Relaxed crystal structures

AgV2O5 (C2), relaxed in r2SCAN+U:
{"group": "C2", "cell": {"a": 9.348, "b": 8.637, "c": 5.53, "beta": 95.41}, "sites": [["Ag", "4c", 0.0035, 0, 0.2507], ["V", "4c", 0.1513, 0.6225, 0.6395], ["V", "4c", 0.1552, 0.3667, 0.1422], ["O", "2a", 0, 0.2576, 0], ["O", "2b", 0, 0.7395, 0.5], ["O", "4c", 0.1318, 0.5213, 0.8981], ["O", "4c", 0.1415, 0.4865, 0.4122], ["O", "4c", 0.1668, 0.8331, 0.8749], ["O", "4c", 0.1707, 0.1745, 0.3664]]}

AgV2O5 (C2/m), relaxed in r2SCAN+U:
{"group": "C2/m", "cell": {"a": 11.804, "b": 3.661, "c": 8.746, "beta": 92.72}, "sites": [["Ag", "4i", 0.6221, 0, 0.0128], ["V", "4i", 0.2272, 0, 0.3402], ["V", "4i", 0.9307, 0, 0.3355], ["O", "4i", 0.3945, 0, 0.3592], ["O", "4i", 0.0724, 0, 0.3955], ["O", "4i", 0.7626, 0, 0.3895], ["O", "4i", 0.2037, 0, 0.1515], ["O", "4i", 0.9325, 0, 0.1467]]}

AgV2O5 (Pmmn), relaxed in r2SCAN+U:
{"group": "Pmmn", "origin": 2, "cell": {"a": 11.291, "b": 3.605, "c": 4.877}, "sites": [["Ag", "2b", 0.25, 0.75, 0.8994], ["V", "4f", 0.4009, 0.25, 0.3966], ["O", "2a", 0.25, 0.25, 0.5244], ["O", "4f", 0.5708, 0.25, 0.491], ["O", "4f", 0.3838, 0.25, 0.0663]]}

AgV2O5 (P21/c), relaxed in r2SCAN+U:
{"group": "P2_1/a", "cell": {"a": 7.294, "b": 8.904, "c": 6.693, "beta": 114.4}, "sites": [["Ag", "4e", 0.2185, 0.4189, 0.2435], ["V", "4e", 0.5312, 0.2613, 0.7448], ["V", "4e", 0.747, 0.4385, 0.2503], ["O", "4e", 0.7485, 0.3165, 0.7483], ["O", "4e", 0.9126, 0.3228, 0.4467], ["O", "4e", 0.081, 0.1712, 0.0443], ["O", "4e", 0.3748, 0.4496, 0.6338], ["O", "4e", 0.6237, 0.0539, 0.8551]]}

AgV2O5 (Pnma), relaxed in r2SCAN+U:
{"group": "Pnma", "cell": {"a": 8.627, "b": 6.582, "c": 7.775}, "sites": [["Ag", "4b", 0.5, 0, 0], ["V", "4c", 0.1837, 0.25, 0.2042], ["V", "4c", 0.8748, 0.25, 0.9014], ["O", "4c", 0.7202, 0.25, 0.0428], ["O", "4c", 0.0432, 0.25, 1.012], ["O", "8d", 0.8638, 0.0382, 0.7704], ["O", "4c", 0.3611, 0.25, 0.1305]]}

AgV2O5 (C2/m), relaxed in r2SCAN+U:
{"group": "C2/m", "cell": {"a": 11.759, "b": 3.661, "c": 9.389, "beta": 110.71}, "sites": [["Ag", "4i", 0.3811, 0, 0.0115], ["V", "4i", 0.1857, 0, 0.3369], ["V", "4i", 0.8901, 0, 0.3381], ["O", "4i", 0.3596, 0, 0.3604], ["O", "4i", 0.0481, 0, 0.398], ["O", "4i", 0.7331, 0, 0.3857], ["O", "4i", 0.1161, 0, 0.1506], ["O", "4i", 0.8483, 0, 0.1494]]}

AgV2O5 (P-1), relaxed in r2SCAN+U:
{"group": "P-1", "cell": {"a": 6.169, "b": 7.318, "c": 8.788, "alpha": 89.78, "beta": 92.53, "gamma": 72.8}, "sites": [["Ag", "2i", 0.2425, 0.9391, 0.0093], ["Ag", "2i", 0.2424, 0.4385, 0.0104], ["V", "2i", 0.451, 0.1388, 0.3376], ["V", "2i", 0.4414, 0.639, 0.3384], ["V", "2i", 0.8601, 0.2876, 0.3361], ["V", "2i", 0.8508, 0.7874, 0.3364], ["O", "2i", 0.1416, 0.2137, 0.402], ["O", "2i", 0.1616, 0.7114, 0.3957], ["O", "2i", 0.5131, 0.377, 0.3808], ["O", "2i", 0.52, 0.8657, 0.386], ["O", "2i", 0.7842, 0.5491, 0.362], ["O", "2i", 0.7807, 0.0616, 0.3605], ["O", "2i", 0.401, 0.1498, 0.1506], ["O", "2i", 0.4064, 0.6508, 0.1508], ["O", "2i", 0.869, 0.2858, 0.1479], ["O", "2i", 0.8628, 0.7857, 0.1485]]}

AgV2O5 (Pnma), relaxed in r2SCAN+U:
{"group": "Pnma", "cell": {"a": 9.791, "b": 3.606, "c": 12.153}, "sites": [["Ag", "4c", 0.3387, 0.75, 0.7328], ["V", "4c", 0.3767, 0.25, 0.4978], ["V", "4c", 0.0674, 0.25, 0.5872], ["O", "4c", 0.2407, 0.25, 0.6164], ["O", "4c", 0.2837, 0.25, 0.3882], ["O", "4c", 0.9863, 0.25, 0.7035], ["O", "4c", 0.5707, 0.25, 0.4578], ["O", "4c", 0.0581, 0.75, 0.5406]]}

AgV2O5 (Pnma), relaxed in r2SCAN+U:
{"group": "Pnma", "cell": {"a": 11.841, "b": 3.586, "c": 9.933}, "sites": [["Ag", "4c", 0.7566, 0.75, 0.2671], ["V", "4c", 0.4997, 0.25, 0.3776], ["V", "4c", 0.5858, 0.25, 0.0713], ["O", "4c", 0.6181, 0.25, 0.2457], ["O", "4c", 0.3845, 0.25, 0.286], ["O", "4c", 0.7052, 0.25, 0.9952], ["O", "4c", 0.4641, 0.25, 0.5696], ["O", "4c", 0.5336, 0.75, 0.0677]]}

AgV2O5 (Pna21), relaxed in r2SCAN+U:
{"group": "Pna2_1", "cell": {"a": 12.623, "b": 6.427, "c": 10.754}, "sites": [["Ag", "4a", 0.3261, 0.8275, 0.325], ["Ag", "4a", 0.1107, 0.7646, 0.1637], ["V", "4a", 0.3757, 0.5531, 0.0442], ["V", "4a", 0.2147, 0.3252, 0.2613], ["V", "4a", 0.4686, 0.3273, 0.3236], ["V", "4a", 0.1891, 0.5585, 0.5463], ["O", "4a", 0.4645, 0.546, 0.2338], ["O", "4a", 0.4822, 0.3919, 0.4785], ["O", "4a", 0.3509, 0.1977, 0.3035], ["O", "4a", 0.5666, 0.154, 0.2807], ["O", "4a", 0.2552, 1.0098, 0.6525], ["O", "4a", 0.1843, 0.0778, 0.4089], ["O", "4a", 0.1259, 0.3422, 0.5991], ["O", "4a", 0.1022, 0.7608, 0.5476], ["O", "4a", 0.2977, 0.6007, 0.6419], ["O", "4a", 0.2383, 0.5278, 0.3988]]}
